Relaxed structures from a DFT study of Ta(N(CH3)2)5(NH2) adsorbed on N-terminated ε-TaN(10-11)

They can include metastable forms and reference structures, such as a clean host or a free molecule. Learned potentials proposed many of the starting structures, and made any amorphous part.

A slab (C10H32N90Ta85), relaxed in rev-vdW-DF2 with the first 98 atoms held:
217
Lattice="14.9646 0 0 -5.2147 13.088 0 0 0 30" pbc="T T F"
N 11.251 1.442 6
N 1.955 3.312 6
N 7.623 5.182 6
N -1.673 7.051 6
N 3.996 8.921 6
N 9.664 10.791 6
N 0.368 12.661 6
Ta 7.607 0.112 6.553
Ta 13.276 1.981 6.553
Ta 3.98 3.851 6.553
Ta 9.648 5.721 6.553
Ta 0.352 7.59 6.553
Ta 6.02 9.46 6.553
Ta -3.276 11.33 6.553
N 3.023 0.073 6.961
Ta 1.599 1.541 6.961
N 8.692 1.943 6.961
Ta 7.267 3.411 6.961
N -0.604 3.812 6.961
Ta -2.029 5.281 6.961
N 5.064 5.682 6.961
Ta 3.64 7.15 6.961
N 10.732 7.552 6.961
Ta 9.308 9.02 6.961
N 1.436 9.422 6.961
Ta 0.012 10.89 6.961
N 7.105 11.291 6.961
Ta 5.68 12.76 6.961
Ta 4.886 1.101 7.369
Ta 10.555 2.971 7.369
Ta 1.259 4.841 7.369
Ta 6.927 6.711 7.369
Ta -2.369 8.58 7.369
Ta 3.3 10.45 7.369
Ta 8.968 12.32 7.369
N -0.182 1.239 7.922
N 5.487 3.109 7.922
N 11.155 4.979 7.922
N 1.859 6.848 7.922
N 7.527 8.718 7.922
N -1.769 10.588 7.922
N 3.9 12.457 7.922
N 6.716 0.673 8.447
N 12.385 2.542 8.447
N 3.089 4.412 8.447
N 8.757 6.282 8.447
N -0.539 8.151 8.447
N 5.129 10.021 8.447
N -4.167 11.891 8.447
Ta 8.741 1.212 9
Ta -0.555 3.081 9
Ta 5.113 4.951 9
Ta 10.782 6.821 9
Ta 1.486 8.69 9
Ta 7.154 10.56 9
Ta -2.142 12.43 9
Ta 12.029 0.772 9.408
N 4.157 1.173 9.408
Ta 2.733 2.641 9.408
N 9.826 3.043 9.408
Ta 8.401 4.511 9.408
N 0.529 4.912 9.408
Ta -0.895 6.381 9.408
N 6.198 6.782 9.408
Ta 4.773 8.251 9.408
N -3.098 8.652 9.408
Ta 10.442 10.12 9.408
N 2.57 10.521 9.408
Ta 1.146 11.99 9.408
N 8.239 12.391 9.408
Ta 0.352 0.332 9.816
Ta 6.02 2.201 9.816
Ta 11.689 4.071 9.816
Ta 2.393 5.941 9.816
Ta 8.061 7.811 9.816
Ta -1.235 9.68 9.816
Ta 4.433 11.55 9.816
N 10.248 0.469 10.369
N 0.952 2.339 10.369
N 6.62 4.209 10.369
N 12.289 6.078 10.369
N 2.993 7.948 10.369
N 8.661 9.818 10.369
N -0.635 11.688 10.369
N 7.85 1.772 10.894
N -1.446 3.642 10.894
N 4.223 5.512 10.894
N 9.891 7.382 10.894
N 0.595 9.251 10.894
N 6.263 11.121 10.894
N -3.033 12.991 10.894
Ta 4.206 0.442 11.447
Ta 9.875 2.312 11.447
Ta 0.579 4.181 11.447
Ta 6.247 6.051 11.447
Ta -3.049 7.921 11.447
Ta 2.619 9.79 11.447
Ta 8.288 11.66 11.447
N 14.589 0.394 11.842
Ta 0.251 7.476 11.846
Ta -3.369 11.212 11.842
Ta 2.296 13.079 11.847
Ta 13.172 1.864 11.854
N 5.301 2.258 11.855
Ta 3.891 3.733 11.851
N 10.966 4.135 11.859
Ta 9.552 5.608 11.852
N 1.672 6.011 11.859
N 7.314 7.881 11.859
Ta 5.907 9.353 11.866
N -1.961 9.739 11.856
N 3.715 11.612 11.858
Ta 1.49 1.435 12.259
Ta 7.16 3.295 12.261
Ta 12.823 5.169 12.265
Ta 3.537 7.053 12.281
Ta 9.183 8.907 12.276
Ta -0.103 10.776 12.259
Ta 5.563 12.652 12.274
N 11.386 1.579 12.795
N 2.097 3.447 12.789
N 7.767 5.317 12.797
N -1.534 7.183 12.794
N 4.131 9.049 12.827
N 9.812 10.922 12.785
N 0.509 12.79 12.786
N 3.306 0.964 13.328
N 8.976 2.825 13.321
N -0.322 4.702 13.332
N 11.008 8.448 13.342
N 1.712 10.317 13.312
N 5.351 6.569 13.443
N 7.391 12.161 13.371
Ta 5.385 1.593 13.936
Ta 11.057 3.466 13.932
Ta 1.739 5.346 13.921
Ta 7.435 7.173 13.914
Ta -1.888 9.076 13.932
Ta 3.787 10.934 13.934
Ta 9.484 12.83 13.895
Ta 4.935 4.72 14.246
Ta 1.285 8.533 14.241
Ta 8.561 1.035 14.268
N 0.772 1.563 14.314
Ta -0.727 2.907 14.265
N 6.454 3.392 14.32
N 12.105 5.284 14.322
Ta 10.622 6.646 14.274
N 2.764 7.164 14.28
N 8.47 9.022 14.324
N -0.821 10.889 14.323
Ta -2.304 12.255 14.257
N 4.834 12.774 14.31
Ta 6.999 10.418 14.364
Ta 11.983 0.74 14.605
Ta 2.663 2.604 14.585
Ta 8.354 4.451 14.593
Ta -0.972 6.349 14.595
Ta 10.347 10.102 14.607
Ta 1.064 11.953 14.584
Ta 4.604 8.186 14.731
N 3.174 4.432 15.14
N -4.055 11.949 15.129
N 6.814 0.679 15.166
N 12.495 2.57 15.162
N 8.879 6.279 15.166
N -0.458 8.176 15.159
N 5.146 10.072 15.296
N 6.432 7.77 15.986
H 7.35 8.232 16.053
H 7.842 12.777 16.211
H 6.522 6.874 16.476
N 7.356 10.731 16.605
H 3.404 11.417 16.569
H 6.033 12.388 16.586
H 1.861 7.92 16.663
H 9.422 11.27 16.667
H 3.248 6.007 16.839
H 9.088 9.487 16.779
C 7.083 12.153 16.821
N 3.974 8.002 16.857
H 2.522 9.57 16.907
C 8.733 10.499 17.064
C 2.634 8.517 17.19
H 4.086 12.92 17.229
H 4.967 6.126 17.251
H 8.283 7.213 17.291
C 3.989 6.616 17.376
C 3.752 11.895 17.497
Ta 5.572 9.338 17.627
H 7.277 12.477 17.858
H 8.825 10.554 18.162
N 4.799 11.135 18.152
H 2.877 12.021 18.17
C 8.253 7.587 18.318
H 2.424 8.399 18.264
H 3.745 6.611 18.448
H 9.263 7.989 18.529
N 7.225 8.588 18.611
H 8.127 6.708 18.986
H 5.504 12.912 19.052
C 5.227 11.879 19.333
N 4.719 8.805 19.451
H 3.16 10.248 19.561
H 5.84 7.018 19.752
H 6.095 11.419 19.821
C 7.568 9.105 19.939
H 8.521 9.669 19.91
C 3.606 9.44 20.147
H 4.415 11.963 20.079
C 5.077 7.629 20.245
H 6.787 9.752 20.346
H 4.191 6.993 20.434
H 2.808 8.706 20.375
H 7.723 8.275 20.654
H 3.932 9.848 21.126
H 5.455 7.926 21.244

A slab (C10H32N90Ta85), relaxed in rev-vdW-DF2 with the first 98 atoms held:
217
Lattice="14.9646 0 0 -5.2147 13.088 0 0 0 30" pbc="T T F"
N 11.251 1.442 6
N 1.955 3.312 6
N 7.623 5.182 6
N -1.673 7.051 6
N 3.996 8.921 6
N 9.664 10.791 6
N 0.368 12.661 6
Ta 7.607 0.112 6.553
Ta 13.276 1.981 6.553
Ta 3.98 3.851 6.553
Ta 9.648 5.721 6.553
Ta 0.352 7.59 6.553
Ta 6.02 9.46 6.553
Ta -3.276 11.33 6.553
N 3.023 0.073 6.961
Ta 1.599 1.541 6.961
N 8.692 1.943 6.961
Ta 7.267 3.411 6.961
N -0.604 3.812 6.961
Ta -2.029 5.281 6.961
N 5.064 5.682 6.961
Ta 3.64 7.15 6.961
N 10.732 7.552 6.961
Ta 9.308 9.02 6.961
N 1.436 9.422 6.961
Ta 0.012 10.89 6.961
N 7.105 11.291 6.961
Ta 5.68 12.76 6.961
Ta 4.886 1.101 7.369
Ta 10.555 2.971 7.369
Ta 1.259 4.841 7.369
Ta 6.927 6.711 7.369
Ta -2.369 8.58 7.369
Ta 3.3 10.45 7.369
Ta 8.968 12.32 7.369
N -0.182 1.239 7.922
N 5.487 3.109 7.922
N 11.155 4.979 7.922
N 1.859 6.848 7.922
N 7.527 8.718 7.922
N -1.769 10.588 7.922
N 3.9 12.457 7.922
N 6.716 0.673 8.447
N 12.385 2.542 8.447
N 3.089 4.412 8.447
N 8.757 6.282 8.447
N -0.539 8.151 8.447
N 5.129 10.021 8.447
N -4.167 11.891 8.447
Ta 8.741 1.212 9
Ta -0.555 3.081 9
Ta 5.113 4.951 9
Ta 10.782 6.821 9
Ta 1.486 8.69 9
Ta 7.154 10.56 9
Ta -2.142 12.43 9
Ta 12.029 0.772 9.408
N 4.157 1.173 9.408
Ta 2.733 2.641 9.408
N 9.826 3.043 9.408
Ta 8.401 4.511 9.408
N 0.529 4.912 9.408
Ta -0.895 6.381 9.408
N 6.198 6.782 9.408
Ta 4.773 8.251 9.408
N -3.098 8.652 9.408
Ta 10.442 10.12 9.408
N 2.57 10.521 9.408
Ta 1.146 11.99 9.408
N 8.239 12.391 9.408
Ta 0.352 0.332 9.816
Ta 6.02 2.201 9.816
Ta 11.689 4.071 9.816
Ta 2.393 5.941 9.816
Ta 8.061 7.811 9.816
Ta -1.235 9.68 9.816
Ta 4.433 11.55 9.816
N 10.248 0.469 10.369
N 0.952 2.339 10.369
N 6.62 4.209 10.369
N 12.289 6.078 10.369
N 2.993 7.948 10.369
N 8.661 9.818 10.369
N -0.635 11.688 10.369
N 7.85 1.772 10.894
N -1.446 3.642 10.894
N 4.223 5.512 10.894
N 9.891 7.382 10.894
N 0.595 9.251 10.894
N 6.263 11.121 10.894
N -3.033 12.991 10.894
Ta 4.206 0.442 11.447
Ta 9.875 2.312 11.447
Ta 0.579 4.181 11.447
Ta 6.247 6.051 11.447
Ta -3.049 7.921 11.447
Ta 2.619 9.79 11.447
Ta 8.288 11.66 11.447
N 14.589 0.394 11.842
Ta 0.251 7.476 11.846
Ta -3.369 11.212 11.841
Ta 2.297 13.079 11.847
Ta 13.172 1.864 11.854
N 5.301 2.258 11.855
Ta 3.89 3.733 11.851
N 10.967 4.134 11.859
Ta 9.553 5.607 11.851
N 1.672 6.011 11.858
N 7.315 7.882 11.858
Ta 5.908 9.353 11.868
N -1.961 9.739 11.856
N 3.715 11.611 11.858
Ta 1.491 1.436 12.259
Ta 7.161 3.296 12.261
Ta 12.823 5.168 12.265
Ta 3.536 7.052 12.28
Ta 9.184 8.908 12.275
Ta -0.103 10.776 12.259
Ta 5.564 12.65 12.275
N 11.387 1.577 12.797
N 2.097 3.448 12.79
N 7.768 5.317 12.796
N -1.535 7.183 12.794
N 4.13 9.047 12.827
N 9.813 10.924 12.784
N 0.51 12.791 12.786
N 3.307 0.965 13.329
N 8.976 2.824 13.321
N -0.322 4.702 13.332
N 11.008 8.45 13.342
N 1.712 10.317 13.312
N 5.351 6.569 13.442
N 7.39 12.156 13.373
Ta 5.386 1.594 13.936
Ta 11.057 3.465 13.932
Ta 1.738 5.345 13.922
Ta 7.437 7.174 13.913
Ta -1.888 9.077 13.932
Ta 3.785 10.931 13.933
Ta 9.482 12.83 13.895
Ta 4.933 4.72 14.246
Ta 1.283 8.533 14.238
Ta 8.563 1.034 14.268
N 0.772 1.564 14.314
Ta -0.727 2.906 14.265
N 6.454 3.394 14.32
N 12.105 5.283 14.322
Ta 10.622 6.646 14.274
N 2.763 7.163 14.281
N 8.47 9.024 14.323
N -0.819 10.889 14.323
Ta -2.304 12.255 14.257
N 4.836 12.771 14.312
Ta 6.994 10.414 14.368
Ta 11.982 0.739 14.605
Ta 2.663 2.606 14.585
Ta 8.357 4.451 14.593
Ta -0.972 6.349 14.595
Ta 10.345 10.103 14.606
Ta 1.065 11.954 14.583
Ta 4.597 8.183 14.728
N 3.174 4.434 15.144
N -4.054 11.954 15.128
N 6.816 0.68 15.165
N 12.495 2.568 15.163
N 8.884 6.277 15.168
N -0.46 8.176 15.159
N 5.141 10.067 15.303
N 6.427 7.72 15.938
H 7.319 8.198 16.125
H 7.858 12.742 16.231
H 6.495 6.807 16.394
H 9.443 11.074 16.491
H 3.487 11.481 16.528
H 1.834 7.954 16.639
N 7.346 10.696 16.633
H 6.059 12.378 16.622
C 7.106 12.125 16.849
H 3.232 6.029 16.879
N 3.943 8.032 16.866
H 8.983 9.357 16.937
H 2.499 9.606 16.869
C 8.726 10.423 17.049
C 2.601 8.557 17.17
H 4.942 6.175 17.321
H 4.165 12.953 17.264
C 3.958 6.657 17.418
C 3.791 11.93 17.485
Ta 5.537 9.329 17.635
H 8.701 7.214 17.692
H 7.31 12.445 17.887
H 7.173 6.393 18.079
H 8.916 10.696 18.1
H 2.879 12.062 18.105
H 2.369 8.452 18.24
N 4.767 11.12 18.189
C 7.85 7.201 18.401
H 3.698 6.677 18.487
N 7.175 8.493 18.526
H 5.667 12.753 19.204
H 8.245 6.89 19.384
C 5.123 11.814 19.423
N 4.729 8.815 19.491
H 3.1 10.189 19.52
H 8.832 9.199 19.641
H 7.429 10.28 19.649
C 7.727 9.222 19.661
H 5.945 7.119 19.934
H 4.217 12.103 19.985
C 3.553 9.403 20.13
H 5.739 11.19 20.08
H 2.78 8.636 20.329
C 5.121 7.7 20.353
H 4.272 7.009 20.518
H 7.406 8.792 20.628
H 3.819 9.831 21.118
H 5.414 8.062 21.36

A slab (C10H32N90Ta85), relaxed in rev-vdW-DF2 with the first 98 atoms held:
217
Lattice="14.9646 0 0 -5.2147 13.088 0 0 0 30" pbc="T T F"
N 11.251 1.442 6
N 1.955 3.312 6
N 7.623 5.182 6
N -1.673 7.051 6
N 3.996 8.921 6
N 9.664 10.791 6
N 0.368 12.661 6
Ta 7.607 0.112 6.553
Ta 13.276 1.981 6.553
Ta 3.98 3.851 6.553
Ta 9.648 5.721 6.553
Ta 0.352 7.59 6.553
Ta 6.02 9.46 6.553
Ta -3.276 11.33 6.553
N 3.023 0.073 6.961
Ta 1.599 1.541 6.961
N 8.692 1.943 6.961
Ta 7.267 3.411 6.961
N -0.604 3.812 6.961
Ta -2.029 5.281 6.961
N 5.064 5.682 6.961
Ta 3.64 7.15 6.961
N 10.732 7.552 6.961
Ta 9.308 9.02 6.961
N 1.436 9.422 6.961
Ta 0.012 10.89 6.961
N 7.105 11.291 6.961
Ta 5.68 12.76 6.961
Ta 4.886 1.101 7.369
Ta 10.555 2.971 7.369
Ta 1.259 4.841 7.369
Ta 6.927 6.711 7.369
Ta -2.369 8.58 7.369
Ta 3.3 10.45 7.369
Ta 8.968 12.32 7.369
N -0.182 1.239 7.922
N 5.487 3.109 7.922
N 11.155 4.979 7.922
N 1.859 6.848 7.922
N 7.527 8.718 7.922
N -1.769 10.588 7.922
N 3.9 12.457 7.922
N 6.716 0.673 8.447
N 12.385 2.542 8.447
N 3.089 4.412 8.447
N 8.757 6.282 8.447
N -0.539 8.151 8.447
N 5.129 10.021 8.447
N -4.167 11.891 8.447
Ta 8.741 1.212 9
Ta -0.555 3.081 9
Ta 5.113 4.951 9
Ta 10.782 6.821 9
Ta 1.486 8.69 9
Ta 7.154 10.56 9
Ta -2.142 12.43 9
Ta 12.029 0.772 9.408
N 4.157 1.173 9.408
Ta 2.733 2.641 9.408
N 9.826 3.043 9.408
Ta 8.401 4.511 9.408
N 0.529 4.912 9.408
Ta -0.895 6.381 9.408
N 6.198 6.782 9.408
Ta 4.773 8.251 9.408
N -3.098 8.652 9.408
Ta 10.442 10.12 9.408
N 2.57 10.521 9.408
Ta 1.146 11.99 9.408
N 8.239 12.391 9.408
Ta 0.352 0.332 9.816
Ta 6.02 2.201 9.816
Ta 11.689 4.071 9.816
Ta 2.393 5.941 9.816
Ta 8.061 7.811 9.816
Ta -1.235 9.68 9.816
Ta 4.433 11.55 9.816
N 10.248 0.469 10.369
N 0.952 2.339 10.369
N 6.62 4.209 10.369
N 12.289 6.078 10.369
N 2.993 7.948 10.369
N 8.661 9.818 10.369
N -0.635 11.688 10.369
N 7.85 1.772 10.894
N -1.446 3.642 10.894
N 4.223 5.512 10.894
N 9.891 7.382 10.894
N 0.595 9.251 10.894
N 6.263 11.121 10.894
N -3.033 12.991 10.894
Ta 4.206 0.442 11.447
Ta 9.875 2.312 11.447
Ta 0.579 4.181 11.447
Ta 6.247 6.051 11.447
Ta -3.049 7.921 11.447
Ta 2.619 9.79 11.447
Ta 8.288 11.66 11.447
Ta 3.885 3.735 11.848
Ta 9.547 5.606 11.847
Ta 2.298 13.084 11.849
N 14.593 0.392 11.853
Ta 13.18 1.866 11.852
N 5.299 2.262 11.855
N 10.97 4.144 11.861
N 1.652 6.004 11.857
Ta 0.244 7.475 11.863
N 7.332 7.873 11.858
Ta 5.921 9.344 11.852
N -1.959 9.74 11.853
Ta -3.373 11.211 11.851
N 3.709 11.612 11.855
Ta 1.491 1.427 12.262
Ta 7.154 3.297 12.265
Ta 12.837 5.187 12.294
Ta 3.52 7.033 12.271
Ta 9.191 8.909 12.264
Ta -0.104 10.785 12.261
Ta 5.567 12.646 12.265
N 11.386 1.573 12.793
N 2.101 3.446 12.799
N 7.76 5.314 12.793
N -1.538 7.171 12.826
N 4.135 9.053 12.796
N 9.803 10.924 12.79
N 0.512 12.793 12.79
N 3.308 0.947 13.32
N 8.971 2.827 13.335
N 5.341 6.572 13.337
N 11.005 8.45 13.325
N 1.715 10.326 13.318
N 7.383 12.177 13.337
N -0.322 4.702 13.459
Ta 5.383 1.593 13.928
Ta 11.03 3.48 13.924
Ta 1.781 5.305 13.928
Ta 7.404 7.212 13.934
Ta -1.87 9.064 13.918
Ta 3.79 10.953 13.933
Ta 9.462 12.817 13.932
Ta -0.749 2.852 14.236
Ta 10.57 6.661 14.244
Ta 1.312 8.541 14.227
Ta 8.559 1.03 14.271
N 0.783 1.535 14.307
N 6.44 3.41 14.32
Ta 4.954 4.764 14.268
N 12.049 5.302 14.292
N 2.795 7.159 14.33
N 8.468 9.032 14.324
Ta 6.971 10.383 14.274
N -0.817 10.903 14.321
Ta -2.319 12.247 14.277
N 4.843 12.769 14.324
Ta 11.952 0.735 14.587
Ta 2.701 2.57 14.59
Ta 8.322 4.481 14.592
Ta 4.686 8.227 14.602
Ta 10.362 10.092 14.589
Ta 1.071 11.957 14.593
Ta -1.085 6.318 14.797
N -0.422 8.206 15.123
N 6.809 0.695 15.159
N 12.462 2.568 15.15
N 3.232 4.388 15.175
N 8.832 6.308 15.161
N 5.216 10.046 15.164
N -4.079 11.913 15.162
N 0.743 5.72 15.84
H 0.847 4.831 16.34
H 1.306 6.421 16.334
H 0.125 2.138 16.796
H 11.152 5.504 16.77
H 11.546 7.629 16.849
H 12.387 4.234 16.865
N -1.825 6.237 17.071
H -0.021 8.698 17.198
H 1.463 3.252 17.268
C 12.088 5.202 17.273
H -1.877 8.378 17.273
H 3.354 5.742 17.501
C -2.501 7.504 17.457
C 0.58 2.703 17.635
H 12.943 2.309 17.775
H 2.357 7.16 17.951
C 0.261 8.842 18.246
N -0.394 3.596 18.257
H 11.833 5.099 18.347
C 2.782 6.217 18.323
H 1.303 9.227 18.256
H 0.936 1.935 18.35
H -2.814 7.483 18.517
Ta -0.256 5.628 18.623
C 13.437 2.753 18.658
H -0.372 9.642 18.682
N 1.738 5.323 18.818
H 3.094 3.674 18.894
N 0.166 7.611 19.017
H 3.501 6.464 19.128
H 12.692 3.322 19.224
H 13.793 1.916 19.289
C 2.37 4.219 19.531
H 1.63 3.502 19.905
H 1.85 8.159 20.201
C 0.79 7.862 20.32
H 2.935 4.611 20.399
N -1.123 5.372 20.392
H -2.046 7.279 20.396
H 0.277 8.698 20.834
H -0.264 3.499 20.877
C -2 6.368 21.004
H 0.756 6.979 20.97
H 11.94 5.966 21.118
C -0.875 4.286 21.331
H 13.14 3.836 21.676
H -1.636 6.642 22.011
H -0.347 4.666 22.227
